Relaxed structures from a DFT study of the (10-14) twin boundary in WC-type MoP

They can include metastable forms and reference structures, such as a clean host or a free molecule. Learned potentials proposed many of the starting structures, and made any amorphous part.

One form of the boundary (32 Mo and 32 P atoms), relaxed in r2SCAN:
64
Lattice="3.2352 0 0 0 11.65 0 0 0 24.8326" pbc="T T T"
Mo 1.618 8.349 0.289
P 0 3.429 0.44
Mo 0 11.083 0.988
P 1.618 6.12 1.376
Mo 1.618 2.092 1.632
P 0 8.872 2.01
Mo 0 4.582 2.6
P 1.618 11.617 2.822
Mo 1.618 7.69 3.428
Mo 0 1.755 3.883
P 1.618 3.494 4.084
Mo 0 10.134 4.053
P 0 6.297 4.579
P 0 0.269 5.621
P 1.618 9.014 5.67
Mo 0 4.134 5.781
Mo 1.618 1.635 6.637
P 0 6.49 6.789
Mo 0 10.383 7.312
P 1.618 3.818 7.621
Mo 1.618 7.805 7.972
P 0 1.053 8.356
Mo 0 5.116 8.86
P 1.618 10.017 9.039
Mo 1.618 2.425 9.642
P 0 7.331 9.817
Mo 0 11.351 10.343
P 1.618 4.655 10.667
Mo 1.618 8.654 11.066
P 0 1.94 11.406
Mo 0 5.975 11.952
P 1.618 10.902 12.098
Mo 1.618 3.301 12.706
P 0 8.221 12.856
Mo 0 0.567 13.405
P 1.618 5.53 13.792
Mo 1.618 9.558 14.049
P 0 2.778 14.427
Mo 0 7.068 15.017
P 1.618 0.033 15.239
Mo 1.618 3.96 15.844
Mo 0 9.895 16.299
Mo 0 1.516 16.469
P 1.618 8.156 16.501
P 0 5.353 16.995
P 0 11.381 18.037
P 1.618 2.636 18.087
Mo 0 7.516 18.197
Mo 1.618 10.015 19.054
P 0 5.16 19.205
Mo 0 1.267 19.728
P 1.618 7.832 20.038
Mo 1.618 3.844 20.389
P 0 10.597 20.772
Mo 0 6.534 21.276
P 1.618 1.633 21.455
Mo 1.618 9.225 22.059
P 0 4.319 22.234
Mo 0 0.299 22.759
P 1.618 6.995 23.083
Mo 1.618 2.996 23.483
P 0 9.71 23.822
Mo 0 5.675 24.369
P 1.618 0.748 24.514

One form of the boundary (62 Mo and 62 P atoms), relaxed in r2SCAN:
124
Lattice="6.4705 0 0 3.2352 11.65 0 0 0 24.4164" pbc="T T T"
Mo 4.863 8.791 0.265
Mo 8.078 8.791 0.265
P 3.235 3.864 0.462
P 6.47 3.87 0.456
Mo 3.235 11.479 1
Mo 6.47 11.455 0.989
P 4.852 6.565 1.285
P 8.089 6.565 1.285
Mo 1.614 2.507 1.716
Mo 4.856 2.507 1.716
P 3.235 9.263 2.083
P 6.47 9.251 2.08
Mo 3.235 5.185 2.517
Mo 6.47 5.187 2.522
P 1.619 0.3 2.793
P 4.852 0.3 2.793
Mo 4.853 7.925 3.382
Mo 8.088 7.925 3.382
P 3.235 2.903 3.468
P 6.47 2.928 3.48
Mo 6.47 10.635 4.075
Mo 3.235 10.67 4.101
P 1.622 5.655 4.289
P 4.849 5.655 4.289
Mo 1.632 1.718 4.776
Mo 4.839 1.718 4.776
P 3.235 8.427 5.155
P 6.47 8.399 5.161
Mo 3.235 4.138 5.523
Mo 6.47 4.149 5.525
P 4.862 11.274 5.913
P 8.079 11.274 5.913
P 3.235 6.217 6.735
P 6.47 6.239 6.708
Mo 3.235 1.275 6.992
Mo 6.47 9.917 7.047
Mo 3.235 9.923 7.105
P 1.612 3.225 7.158
P 4.858 3.225 7.158
Mo 4.855 7.423 7.983
Mo 8.086 7.423 7.983
P 6.47 0.607 8.19
Mo 3.235 4.635 8.622
Mo 6.47 4.636 8.602
P 4.89 9.655 8.869
P 8.051 9.655 8.869
Mo 1.624 2.017 9.346
Mo 4.847 2.017 9.346
P 3.235 6.865 9.679
P 6.47 6.865 9.68
Mo 6.47 10.997 10.119
Mo 3.235 10.943 10.162
P 1.606 4.205 10.384
P 4.865 4.205 10.384
Mo 4.857 8.269 10.923
Mo 8.084 8.269 10.923
P 3.235 1.547 11.106
P 6.47 1.555 11.175
Mo 3.235 5.522 11.7
Mo 6.47 5.525 11.698
P 4.883 10.505 11.906
P 8.058 10.505 11.906
Mo 1.628 2.859 12.473
Mo 4.842 2.859 12.473
P 3.235 7.78 12.664
P 6.47 7.786 12.67
Mo 3.235 0.195 13.198
Mo 6.47 0.171 13.208
P 1.617 5.085 13.493
P 4.853 5.085 13.493
Mo 4.849 9.143 13.924
Mo 8.092 9.143 13.924
P 3.235 2.399 14.289
P 6.47 2.387 14.291
Mo 3.235 6.463 14.73
Mo 6.47 6.465 14.725
P 4.854 11.35 15.002
P 8.087 11.35 15.002
Mo 1.618 3.725 15.59
Mo 4.853 3.725 15.59
P 3.235 8.722 15.688
P 6.47 8.747 15.677
Mo 3.235 1.015 16.284
Mo 6.47 0.98 16.309
P 4.857 5.995 16.497
P 8.084 5.995 16.497
Mo 4.867 9.932 16.984
Mo 8.074 9.932 16.984
P 6.47 3.223 17.363
P 3.235 3.251 17.369
Mo 3.235 7.501 17.733
Mo 6.47 7.512 17.732
P 1.626 0.376 18.122
P 4.844 0.376 18.122
P 3.235 5.41 18.916
P 6.47 5.433 18.943
Mo 6.47 10.375 19.201
Mo 3.235 1.733 19.255
Mo 6.47 1.727 19.313
P 4.848 8.425 19.366
P 8.093 8.425 19.366
Mo 1.62 4.227 20.191
Mo 4.851 4.227 20.191
P 3.235 11.043 20.399
Mo 3.235 7.014 20.81
Mo 6.47 7.014 20.83
P 1.655 1.995 21.077
P 4.816 1.995 21.077
Mo 4.859 9.633 21.554
Mo 8.082 9.633 21.554
P 3.235 4.785 21.888
P 6.47 4.785 21.887
Mo 3.235 0.653 22.327
Mo 6.47 0.707 22.371
P 4.841 7.445 22.592
P 8.1 7.445 22.592
Mo 1.622 3.381 23.131
Mo 4.848 3.381 23.131
P 6.47 10.103 23.314
P 3.235 10.094 23.383
Mo 3.235 6.125 23.906
Mo 6.47 6.128 23.908
P 1.648 1.145 24.114
P 4.823 1.145 24.114

One form of the boundary (62 Mo and 62 P atoms), relaxed in r2SCAN:
124
Lattice="6.4705 0 0 3.2352 11.65 0 0 0 24.4098" pbc="T T T"
Mo 3.235 11.413 0.322
Mo 6.47 11.391 0.321
P 4.841 6.518 0.555
P 8.1 6.518 0.555
Mo 1.609 2.469 1.051
Mo 4.862 2.469 1.051
P 6.47 9.123 1.329
P 3.235 9.172 1.332
Mo 3.235 5.208 1.866
Mo 6.47 5.213 1.859
P 1.628 0.183 2.113
P 4.843 0.183 2.113
Mo 4.841 7.877 2.601
Mo 8.1 7.877 2.601
P 3.235 2.971 2.763
P 6.47 2.975 2.806
Mo 6.47 10.361 3.401
Mo 3.235 10.464 3.398
P 1.613 5.664 3.713
P 4.857 5.664 3.713
Mo 1.637 1.619 4.014
Mo 4.833 1.619 4.014
Mo 3.235 4.148 4.837
Mo 6.47 4.182 4.83
Mo 6.47 7.306 4.762
P 4.789 9.092 4.883
P 8.152 9.092 4.883
P 3.235 0.431 5.311
P 6.47 0.456 5.279
P 3.235 6.239 6.005
P 1.598 3.4 6.538
P 4.872 3.4 6.538
Mo 3.235 10.044 6.499
Mo 6.47 9.971 6.471
Mo 4.883 7.515 7.146
Mo 8.058 7.515 7.146
P 3.235 0.717 7.491
P 6.47 0.71 7.487
Mo 6.47 4.74 7.898
Mo 3.235 4.764 7.902
P 4.847 9.63 8.233
P 8.094 9.63 8.233
Mo 1.614 2.06 8.639
Mo 4.857 2.06 8.639
P 6.47 6.941 8.859
P 3.235 6.979 8.937
Mo 3.235 10.987 9.485
Mo 6.47 10.98 9.487
P 1.598 4.303 9.66
P 4.872 4.303 9.66
Mo 4.872 8.283 10.242
Mo 8.069 8.283 10.242
P 3.235 1.586 10.436
P 6.47 1.582 10.445
Mo 3.235 5.595 10.98
Mo 6.47 5.63 10.975
P 4.855 10.536 11.255
P 8.086 10.536 11.255
Mo 1.613 2.916 11.716
Mo 4.857 2.916 11.716
P 3.235 7.808 12.007
P 6.47 7.82 12.026
Mo 6.47 0.237 12.527
Mo 3.235 0.259 12.526
P 1.606 5.132 12.76
P 4.864 5.132 12.76
Mo 4.844 9.181 13.256
Mo 8.097 9.181 13.256
P 3.235 2.527 13.534
P 6.47 2.478 13.537
Mo 3.235 6.437 14.064
Mo 6.47 6.442 14.071
P 4.863 11.467 14.318
P 8.078 11.467 14.318
Mo 1.606 3.773 14.805
Mo 4.864 3.773 14.805
P 3.235 8.675 15.01
P 6.47 8.679 14.968
Mo 6.47 1.186 15.603
Mo 3.235 1.289 15.606
P 4.849 5.986 15.918
P 8.092 5.986 15.918
Mo 4.872 10.031 16.219
Mo 8.069 10.031 16.219
Mo 3.235 4.344 16.967
Mo 3.235 7.468 17.035
Mo 6.47 7.502 17.042
P 1.554 2.558 17.088
P 4.916 2.558 17.088
P 3.235 11.194 17.484
P 6.47 11.219 17.516
P 6.47 5.411 18.21
Mo 6.47 1.606 18.704
Mo 3.235 1.679 18.676
P 4.833 8.25 18.743
P 8.108 8.25 18.743
Mo 1.648 4.135 19.351
Mo 4.822 4.135 19.351
P 3.235 10.94 19.692
P 6.47 10.933 19.696
Mo 3.235 6.91 20.103
Mo 6.47 6.886 20.107
P 1.612 2.02 20.438
P 4.858 2.02 20.438
Mo 4.849 9.59 20.844
Mo 8.092 9.59 20.844
P 3.235 4.709 21.064
P 6.47 4.671 21.142
Mo 3.235 0.67 21.692
Mo 6.47 0.663 21.69
P 4.834 7.347 21.865
P 8.107 7.347 21.865
Mo 1.637 3.367 22.447
Mo 4.834 3.367 22.447
P 3.235 10.068 22.65
P 6.47 10.064 22.641
Mo 3.235 6.02 23.179
Mo 6.47 6.055 23.185
P 1.62 1.114 23.46
P 4.85 1.114 23.46
Mo 4.849 8.734 23.921
Mo 8.092 8.734 23.921
P 3.235 3.83 24.231
P 6.47 3.842 24.212

One form of the boundary (32 Mo and 32 P atoms), relaxed in r2SCAN:
64
Lattice="3.2352 0 0 0 11.65 0 0 0 25.4233" pbc="T T T"
Mo 2.426 10.326 0.29
P 0.809 5.396 0.505
Mo 0.809 1.395 1.03
P 2.426 8.079 1.278
Mo 2.426 4.076 1.771
P 0.809 10.786 2.051
Mo 0.809 6.763 2.573
P 2.426 1.857 2.833
Mo 2.426 9.437 3.358
P 0.809 4.529 3.572
Mo 0.809 0.489 4.042
P 2.426 7.251 4.438
Mo 2.426 3.35 4.814
P 0.809 9.874 5.107
Mo 0.809 5.782 5.608
P 2.426 1.118 5.767
P 2.426 4.464 7.014
Mo 0.809 11.317 6.968
Mo 2.426 8.586 7.521
P 0.809 1.836 8.063
Mo 0.809 5.791 8.388
P 2.426 10.701 8.65
Mo 2.426 3.179 9.181
P 0.809 8.055 9.211
Mo 0.809 0.402 9.98
P 2.426 5.418 10.161
Mo 2.426 9.374 10.651
P 0.809 2.672 10.959
Mo 0.809 6.745 11.413
P 2.426 11.604 11.738
Mo 2.426 4.028 12.209
P 0.809 8.946 12.452
Mo 0.809 1.324 13.001
P 2.426 6.254 13.216
Mo 2.426 10.255 13.742
P 0.809 3.571 13.99
Mo 0.809 7.574 14.483
P 2.426 0.864 14.762
Mo 2.426 4.887 15.285
P 0.809 9.793 15.544
Mo 0.809 2.213 16.07
P 2.426 7.121 16.284
Mo 2.426 11.161 16.754
P 0.809 4.399 17.15
Mo 0.809 8.3 17.526
P 2.426 1.776 17.819
Mo 2.426 5.868 18.319
P 0.809 10.532 18.479
Mo 2.426 0.333 19.68
P 0.809 7.186 19.725
Mo 0.809 3.064 20.233
P 2.426 9.814 20.775
Mo 2.426 5.859 21.099
P 0.809 0.949 21.362
P 2.426 3.595 21.923
Mo 0.809 8.471 21.893
Mo 2.426 11.248 22.692
P 0.809 6.232 22.872
Mo 0.809 2.276 23.363
P 2.426 8.978 23.671
Mo 2.426 4.904 24.124
P 0.809 0.046 24.45
Mo 0.809 7.622 24.92
P 2.426 2.704 25.163

One form of the boundary (30 Mo and 30 P atoms), relaxed in r2SCAN:
60
Lattice="3.2352 0 0 0 11.65 0 0 0 23.8582" pbc="T T T"
Mo 0 11.27 0.353
P 1.618 6.322 0.559
Mo 1.618 2.263 1.098
P 0 9.014 1.301
Mo 0 4.946 1.783
P 1.618 0.078 2.245
Mo 1.618 7.831 2.543
P 0 2.655 2.908
Mo 0 10.23 3.353
P 1.618 5.603 3.479
Mo 1.618 1.529 4.252
Mo 0 4.162 4.726
P 1.618 8.926 4.751
P 0 6.338 5.787
Mo 0 10.307 6.114
P 1.618 3.486 6.377
Mo 1.618 7.686 6.905
P 0 0.894 7.063
Mo 0 4.884 7.696
P 1.618 9.92 7.879
Mo 1.618 2.167 8.381
P 0 7.147 8.67
Mo 0 11.209 9.178
P 1.618 4.449 9.445
Mo 1.618 8.513 9.931
P 0 1.74 10.209
Mo 0 5.798 10.702
P 1.618 10.735 10.98
Mo 1.618 3.08 11.438
P 0 8.055 11.698
Mo 0 0.38 12.282
P 1.618 5.328 12.488
Mo 1.618 9.387 13.027
P 0 2.636 13.23
Mo 0 6.704 13.712
P 1.618 11.572 14.174
Mo 1.618 3.819 14.472
P 0 8.995 14.837
Mo 0 1.42 15.282
P 1.618 6.047 15.408
Mo 1.618 10.121 16.181
P 1.618 2.724 16.68
Mo 0 7.488 16.655
P 0 5.312 17.716
Mo 0 1.343 18.043
P 1.618 8.164 18.306
Mo 1.618 3.964 18.834
P 0 10.756 18.992
Mo 0 6.766 19.625
P 1.618 1.73 19.808
Mo 1.618 9.483 20.31
P 0 4.503 20.599
Mo 0 0.441 21.107
P 1.618 7.201 21.375
Mo 1.618 3.137 21.86
P 0 9.91 22.139
Mo 0 5.852 22.631
P 1.618 0.915 22.909
Mo 1.618 8.57 23.367
P 0 3.595 23.627

One form of the boundary (30 Mo and 30 P atoms), relaxed in r2SCAN:
60
Lattice="3.2352 0 0 0 11.65 0 0 0 23.0568" pbc="T T T"
P 0.809 5.246 0.357
Mo 2.426 10.177 0.389
Mo 0.809 1.231 1.148
P 2.426 7.861 1.089
Mo 2.426 3.996 1.739
P 0.809 10.619 2.324
Mo 0.809 6.591 2.359
P 2.426 1.864 2.858
Mo 2.426 8.87 3.257
P 0.809 4.543 3.588
Mo 0.809 0.809 4.296
Mo 2.426 6.164 4.77
P 0.809 7.981 4.814
P 2.426 10.757 4.826
Mo 2.426 3.271 4.878
Mo 2.426 8.901 6.422
P 0.809 4.256 6.474
P 0.809 1.577 6.592
Mo 0.809 6.564 6.959
P 2.426 10.936 7.639
Mo 2.426 2.963 7.89
P 0.809 8.452 8.298
P 2.426 5.536 8.663
Mo 0.809 0.521 8.843
Mo 2.426 9.612 9.629
P 0.809 2.758 9.768
Mo 0.809 6.877 10.139
P 2.426 0.16 10.702
Mo 2.426 4.202 10.832
P 0.809 9.077 11.368
Mo 0.809 1.473 11.917
P 2.426 6.404 11.886
P 0.809 3.789 12.617
Mo 2.426 10.419 12.676
Mo 0.809 7.654 13.267
P 2.426 1.031 13.853
Mo 2.426 5.059 13.887
P 0.809 9.786 14.387
Mo 0.809 2.78 14.785
P 2.426 7.107 15.116
Mo 2.426 10.841 15.824
P 2.426 3.669 16.342
Mo 0.809 5.486 16.298
P 0.809 0.893 16.355
Mo 0.809 8.379 16.407
Mo 0.809 2.749 17.951
P 2.426 7.394 18.002
P 2.426 10.073 18.12
Mo 2.426 5.086 18.487
P 0.809 0.714 19.167
Mo 0.809 8.687 19.419
P 2.426 3.198 19.826
P 0.809 6.114 20.191
Mo 2.426 11.129 20.372
Mo 0.809 2.038 21.157
P 2.426 8.892 21.296
Mo 2.426 4.773 21.668
P 0.809 11.49 22.23
Mo 0.809 7.448 22.361
P 2.426 2.573 22.896

The cleaved cell (62 Mo and 62 P atoms, net moment 0.7 μB), relaxed in r2SCAN:
124
Lattice="6.4705 0 0 3.2352 11.65 0 0 0 37.4164" pbc="T T F"
P 3.248 5.992 5.663
P 6.487 5.989 5.666
Mo 4.868 7.323 6.865
Mo 8.103 7.324 6.866
Mo 3.238 4.672 7.635
Mo 6.497 4.666 7.637
P 4.868 9.696 7.721
P 8.103 9.697 7.721
Mo 1.629 2.061 8.429
Mo 4.871 2.055 8.429
P 3.251 6.904 8.557
P 6.485 6.899 8.552
Mo 3.25 10.965 9.064
Mo 6.485 10.954 9.062
P 1.634 4.223 9.305
P 4.866 4.223 9.287
Mo 4.871 8.269 9.803
Mo 8.099 8.27 9.802
P 3.25 1.535 10.021
P 6.485 1.543 10.03
Mo 3.252 5.549 10.626
Mo 6.484 5.55 10.624
P 4.866 10.509 10.804
P 8.105 10.509 10.804
Mo 1.631 2.878 11.421
Mo 4.87 2.88 11.419
P 3.25 7.798 11.571
P 6.486 7.802 11.575
Mo 3.25 0.199 12.115
Mo 6.485 0.211 12.119
P 1.631 5.106 12.399
P 4.87 5.105 12.399
Mo 4.863 9.143 12.829
Mo 8.108 9.143 12.829
P 3.251 2.417 13.202
P 6.485 2.419 13.215
Mo 6.485 6.486 13.648
Mo 3.251 6.474 13.652
P 4.867 11.368 13.898
P 8.104 11.369 13.899
Mo 1.635 3.763 14.523
Mo 4.866 3.764 14.523
P 3.25 8.737 14.602
P 6.486 8.762 14.589
Mo 3.249 1.036 15.2
Mo 6.486 1.005 15.228
P 4.87 6.022 15.428
P 8.1 6.022 15.427
Mo 4.887 9.955 15.893
Mo 8.084 9.955 15.893
P 6.486 3.247 16.283
P 3.25 3.271 16.295
Mo 3.25 7.521 16.655
Mo 6.485 7.536 16.651
P 1.638 0.406 17.03
P 4.862 0.408 17.028
P 3.25 5.435 17.843
P 6.485 5.457 17.871
Mo 6.488 10.409 18.097
Mo 3.25 1.752 18.175
Mo 6.485 1.759 18.233
P 8.105 8.449 18.279
P 4.866 8.452 18.279
Mo 1.636 4.255 19.124
Mo 4.865 4.255 19.125
P 3.248 11.062 19.301
Mo 3.251 7.031 19.734
Mo 6.485 7.027 19.756
P 1.67 2.024 20.004
P 4.83 2.024 20.003
Mo 4.871 9.642 20.461
Mo 8.097 9.64 20.462
P 3.251 4.81 20.825
P 6.486 4.808 20.821
Mo 3.25 0.667 21.231
Mo 6.484 0.727 21.271
P 8.116 7.449 21.51
P 4.856 7.451 21.511
Mo 1.638 3.419 22.07
Mo 4.864 3.417 22.072
P 6.483 10.109 22.207
P 3.247 10.104 22.272
Mo 3.253 6.142 22.846
Mo 6.487 6.148 22.848
P 1.662 1.175 23.008
P 4.834 1.172 23.009
Mo 4.875 8.795 23.587
Mo 8.09 8.794 23.592
P 3.253 3.896 23.846
P 6.486 3.904 23.839
Mo 3.249 11.491 24.285
Mo 6.478 11.458 24.278
P 4.875 6.583 24.66
P 8.106 6.574 24.654
Mo 1.624 2.523 25.056
Mo 4.881 2.516 25.058
P 3.248 9.272 25.383
P 6.477 9.25 25.391
Mo 3.26 5.248 25.908
Mo 6.494 5.236 25.919
P 1.627 0.294 26.048
P 4.856 0.274 26.052
Mo 8.114 7.948 26.736
Mo 4.844 7.951 26.741
P 3.257 2.939 26.795
P 6.492 2.938 26.867
Mo 6.448 10.654 27.342
Mo 3.252 10.668 27.352
P 1.652 5.723 27.768
P 4.882 5.725 27.761
Mo 1.692 1.683 28.066
Mo 4.806 1.668 28.066
P 3.209 8.515 28.525
P 6.488 8.461 28.475
Mo 3.277 4.054 28.817
Mo 6.532 4.084 28.874
P 8.083 11.205 29.144
P 4.796 11.343 29.328
P 4.954 3.034 30.243
P 1.662 2.967 30.257
Mo 6.393 10.031 30.287
Mo 3.409 1.29 30.417
Mo 3.178 10.069 30.356
P 7.89 11.13 31.753

The cleaved cell (62 Mo and 62 P atoms, net moment 1.3 μB), relaxed in r2SCAN:
124
Lattice="6.4705 0 0 3.2352 11.65 0 0 0 37.4164" pbc="T T F"
P 6.471 7.725 6.079
P 3.236 5.967 6.723
Mo 6.471 9.748 7.125
Mo 3.236 10.299 7.262
Mo 4.871 7.351 7.882
Mo 8.071 7.351 7.882
P 6.471 0.908 8.047
Mo 6.471 4.594 8.733
Mo 3.236 4.683 8.729
P 4.848 9.6 8.787
P 8.093 9.6 8.787
Mo 1.629 2.029 9.474
Mo 4.843 2.029 9.474
P 6.471 6.804 9.567
P 3.236 6.889 9.694
Mo 3.236 10.986 10.127
Mo 6.471 10.883 10.154
P 1.601 4.204 10.37
P 4.87 4.204 10.37
Mo 4.872 8.231 10.892
Mo 8.07 8.231 10.892
P 3.236 1.451 11.112
P 6.471 1.547 11.169
Mo 3.236 5.522 11.722
Mo 6.471 5.534 11.7
P 4.851 10.485 11.885
P 8.091 10.485 11.885
Mo 1.627 2.86 12.503
Mo 4.844 2.86 12.503
P 3.236 7.774 12.664
P 6.471 7.772 12.663
Mo 3.236 0.165 13.212
Mo 6.471 0.18 13.219
P 1.613 5.082 13.493
P 4.859 5.082 13.493
Mo 4.848 9.134 13.917
Mo 8.094 9.134 13.917
P 3.236 2.389 14.293
P 6.471 2.4 14.302
Mo 3.236 6.455 14.743
Mo 6.471 6.467 14.735
P 4.852 11.351 15.006
P 8.09 11.351 15.006
Mo 1.621 3.735 15.612
Mo 4.85 3.735 15.612
P 3.236 8.718 15.69
P 6.471 8.748 15.679
Mo 3.236 1.02 16.295
Mo 6.471 0.988 16.32
P 4.855 6 16.512
P 8.086 6 16.512
Mo 4.87 9.934 16.986
Mo 8.072 9.934 16.986
P 6.471 3.238 17.384
P 3.236 3.265 17.394
Mo 3.236 7.498 17.741
Mo 6.471 7.51 17.736
P 1.623 0.386 18.129
P 4.848 0.386 18.129
P 3.236 5.396 18.913
P 6.471 5.422 18.943
Mo 6.471 10.389 19.184
Mo 3.236 1.736 19.27
Mo 6.471 1.734 19.331
P 4.852 8.422 19.368
P 8.089 8.422 19.368
Mo 1.62 4.23 20.209
Mo 4.851 4.23 20.209
P 3.236 11.041 20.4
Mo 3.236 7 20.812
Mo 6.471 6.998 20.837
P 1.657 2.001 21.099
P 4.814 2.001 21.099
Mo 4.867 9.621 21.546
Mo 8.075 9.621 21.546
P 3.236 4.781 21.911
P 6.471 4.781 21.908
Mo 3.236 0.649 22.331
Mo 6.471 0.706 22.374
P 4.84 7.431 22.589
P 8.102 7.431 22.589
Mo 1.62 3.393 23.159
Mo 4.851 3.393 23.159
P 6.471 10.091 23.3
P 3.236 10.086 23.36
Mo 3.236 6.123 23.919
Mo 6.471 6.129 23.926
P 1.647 1.145 24.114
P 4.824 1.145 24.114
Mo 4.859 8.782 24.666
Mo 8.083 8.782 24.666
P 3.236 3.875 24.936
P 6.471 3.896 24.921
Mo 6.471 11.437 25.392
Mo 3.236 11.458 25.401
P 4.846 6.568 25.722
P 8.096 6.568 25.722
Mo 1.605 2.498 26.14
Mo 4.866 2.498 26.14
P 3.236 9.242 26.473
P 6.471 9.239 26.46
Mo 3.236 5.229 26.978
Mo 6.471 5.252 26.985
P 1.608 0.262 27.163
P 4.863 0.262 27.163
Mo 4.858 7.935 27.785
Mo 8.084 7.935 27.785
P 3.236 2.914 27.889
P 6.471 3.011 27.888
Mo 3.236 10.619 28.549
Mo 6.471 10.633 28.5
P 1.62 5.733 28.848
P 4.851 5.733 28.848
Mo 1.582 1.652 29.138
Mo 4.889 1.652 29.138
P 3.236 8.381 29.597
P 6.471 8.445 29.591
Mo 3.236 4.043 29.874
Mo 6.471 4.056 29.934
P 4.861 11.117 30.338
P 8.081 11.117 30.338
Mo 3.236 1.177 31.024
P 1.613 2.981 31.338
P 4.858 2.981 31.338
